Relaxed point defects in Cu3LiSiSe4 (Pnma)

Each is one defect in a periodic cell, named by the atoms that it adds and removes. Nearby atoms may have rearranged, and its site needn't be the most stable one. Unless it was free, the lattice is the bulk crystal's, which may come from another functional.

One interstitial H atom (Cu24HLi8Se32Si8, charge +1), loosely relaxed in HSE06:
73
Lattice="0 7.8324 -6.4761 0 7.8324 6.4761 13.5985 0 0" pbc="T T T"
Cu 11.462 7.822 -5.644
Se 5.879 5.905 -4.859
Se 2.332 7.751 -4.9
Se 9.141 7.681 -4.824
Se 12.418 9.763 -4.641
Si 1.202 5.927 -4.092
Cu 4.646 7.841 -4.077
Cu 7.803 9.75 -4.096
Li 10.657 5.849 -3.298
Li 2.86 9.791 -3.158
Cu 8.92 3.884 -2.417
Cu 5.799 5.859 -2.407
Cu 8.865 7.787 -2.415
Si 12.39 9.755 -2.36
Cu 8.917 11.722 -2.408
Se 1.167 5.897 -1.813
Se 4.426 3.753 -1.656
Se 4.477 11.576 -1.659
Se 11.244 3.78 -1.574
Se 4.469 7.907 -1.649
Se 11.227 7.921 -1.598
Se 7.747 9.753 -1.637
Se 11.252 11.592 -1.577
Se 0.918 9.757 -1.515
Se 7.972 5.824 -1.423
Se 7.993 13.663 -1.404
Cu 2.037 3.91 -0.855
Cu 12.571 5.877 -0.856
Si 5.618 9.737 -0.89
Cu 2.221 11.748 -0.869
Si 5.571 1.933 -0.846
Cu 2.19 7.815 -0.84
Cu 12.566 13.693 -0.841
Li 9.696 1.917 -0.064
Li 3.938 5.734 -0.073
Li 9.719 9.788 -0.056
Li 3.895 13.721 0.065
Cu 0.643 10.587 0.734
Cu 0.985 1.952 0.826
Cu 11.446 3.868 0.841
Cu 11.376 7.784 0.808
Cu 11.604 11.695 0.835
Si 8.007 5.817 0.85
Si 8.03 13.669 0.875
Se 5.611 1.955 1.424
Se 5.579 9.827 1.385
Se 2.345 4.01 1.561
Se 5.852 5.847 1.61
Se 12.617 5.839 1.613
Se 2.151 7.719 1.6
Se 9.177 11.834 1.646
Se 2.4 11.969 1.601
Se 12.659 13.704 1.62
Se 9.126 3.99 1.654
Se 9.089 7.674 1.655
Se 12.377 9.68 1.848
H 3.512 7.264 1.985
Cu 4.667 3.895 2.405
Si 1.135 5.749 2.395
Cu 7.78 9.802 2.385
Cu 4.795 11.779 2.433
Cu 5.517 7.903 2.707
Li 10.631 5.849 3.197
Li 2.942 9.86 3.309
Cu 5.808 5.733 4.136
Cu 8.838 7.807 4.069
Si 12.355 9.769 4.127
Se 1.153 5.817 4.659
Se 4.435 7.937 4.833
Se 0.916 9.773 4.843
Se 7.706 9.775 4.847
Se 11.214 7.931 4.891
Cu 2.022 7.804 5.634

One interstitial H atom (Cu24HLi8Se32Si8, atomic moments summing to 0.8 μB), relaxed in HSE06:
73
Lattice="0 7.8324 -6.4761 0 7.8324 6.4761 13.5985 0 0" pbc="T T T"
Cu 11.459 7.832 -5.667
Se 2.333 7.722 -4.896
Se 9.113 7.712 -4.879
Se 12.428 9.769 -4.672
Si 1.203 5.88 -4.117
Cu 4.702 7.849 -4.113
Cu 7.821 9.823 -4.069
Li 10.635 5.883 -3.333
Li 2.92 9.78 -3.184
Cu 8.906 3.9 -2.456
Cu 8.899 7.867 -2.455
Cu 5.814 5.882 -2.386
Si 12.369 9.806 -2.393
Cu 8.844 11.777 -2.427
Se 1.158 5.884 -1.84
Se 4.464 3.866 -1.667
Se 4.45 7.923 -1.684
Se 7.727 1.976 -1.622
Se 11.246 3.805 -1.614
Se 11.24 7.97 -1.613
Se 0.915 9.803 -1.629
Se 7.726 9.793 -1.602
Se 4.418 11.552 -1.596
Se 11.223 11.643 -1.614
Se 8.041 5.882 -1.485
Se 7.815 13.707 -1.474
Cu 2.111 3.938 -0.856
Cu 12.575 5.892 -0.87
Cu 2.107 7.838 -0.872
Cu 12.578 13.724 -0.87
Si 5.594 2.064 -0.818
Si 5.579 9.726 -0.834
Cu 2.052 11.766 -0.828
Li 9.734 1.985 -0.08
Li 9.739 9.779 -0.071
Li 3.897 5.895 0.039
Li 3.837 13.753 0.05
Cu 1.008 1.985 0.824
Cu 11.565 3.904 0.805
Si 8.1 5.864 0.791
Cu 11.515 7.845 0.811
Cu 1.003 9.866 0.838
Cu 11.463 11.758 0.812
Si 7.962 13.71 0.817
Se 5.634 2.011 1.457
Se 5.963 5.814 1.513
Se 5.576 9.633 1.457
Se 9.207 4.035 1.628
Se 2.337 4.052 1.558
Se 12.668 5.885 1.594
Se 2.295 7.746 1.55
Se 9.17 7.714 1.632
Se 2.368 11.889 1.583
Se 9.108 11.87 1.592
Se 5.839 13.691 1.622
Se 12.657 13.712 1.587
Se 12.414 9.812 1.801
Cu 4.631 3.944 2.441
Si 1.21 5.888 2.352
Cu 7.787 9.795 2.389
Cu 4.782 11.674 2.382
Cu 4.557 7.61 2.486
Li 10.672 5.885 3.149
H 4.129 6.13 3.262
Li 2.936 9.802 3.297
Cu 5.555 5.853 4.054
Cu 8.824 7.807 4.051
Si 12.366 9.8 4.079
Se 1.167 5.887 4.635
Se 0.915 9.815 4.834
Se 11.215 7.964 4.861
Se 4.413 8.1 4.918
Cu 2.023 7.85 5.648

One interstitial H atom (Cu24HLi8Se32Si8, charge -1), relaxed in HSE06:
73
Lattice="0 7.8324 -6.4761 0 7.8324 6.4761 13.5985 0 0" pbc="T T T"
Cu 11.408 7.836 -5.636
Se 2.292 7.686 -4.932
Se 9.099 7.717 -4.83
Se 12.408 9.767 -4.644
Si 1.179 5.856 -4.124
Cu 4.57 7.745 -4.078
Cu 7.773 9.84 -4.028
Li 10.62 5.864 -3.304
Li 2.954 9.8 -3.179
Cu 8.912 3.872 -2.391
Cu 5.733 5.832 -2.384
Cu 8.821 7.826 -2.416
Si 12.373 9.776 -2.366
Cu 8.871 11.725 -2.401
Se 1.149 5.888 -1.842
Se 4.353 3.864 -1.677
Se 4.427 7.961 -1.653
Se 11.271 3.8 -1.589
Se 11.212 7.951 -1.593
Se 0.916 9.797 -1.61
Se 7.708 9.778 -1.559
Se 11.229 11.608 -1.584
Se 4.442 11.658 -1.624
Se 7.959 5.847 -1.449
Se 7.929 13.666 -1.412
Cu 12.576 5.888 -0.851
Si 5.537 9.802 -0.852
Cu 1.98 3.92 -0.807
Cu 2.086 7.828 -0.831
Cu 2.104 11.772 -0.829
Cu 12.582 13.691 -0.846
Si 5.97 2.636 -0.581
Li 9.674 1.978 -0.134
H 6.733 3.819 -0.083
Li 3.887 5.864 0.044
Li 9.719 9.776 -0.036
Li 3.961 13.847 -0.049
Cu 11.488 3.892 0.834
Si 7.957 5.813 0.84
Cu 11.45 7.817 0.832
Cu 11.458 11.737 0.84
Cu 1.005 1.961 0.866
Cu 0.996 9.762 0.864
Si 7.99 13.695 0.863
Se 5.561 9.759 1.418
Se 5.579 1.87 1.534
Se 2.366 4.027 1.596
Se 9.139 4.003 1.65
Se 12.656 5.862 1.605
Se 9.126 7.646 1.639
Se 2.318 7.691 1.583
Se 2.296 11.843 1.589
Se 5.853 13.67 1.628
Se 12.625 13.706 1.608
Se 5.847 5.898 1.664
Se 9.125 11.86 1.652
Se 12.391 9.773 1.825
Cu 7.794 9.715 2.263
Si 1.207 5.846 2.369
Cu 4.622 11.727 2.381
Cu 4.831 3.898 2.466
Cu 4.609 7.832 2.506
Li 10.674 5.812 3.164
Li 3.01 9.723 3.441
Cu 8.961 7.718 4.063
Si 12.382 9.783 4.109
Cu 5.686 6.088 4.189
Se 1.155 5.877 4.643
Se 7.775 9.71 4.715
Se 11.259 7.932 4.889
Se 4.535 8.108 4.898
Se 0.914 9.748 4.883
Cu 2.248 7.811 5.545
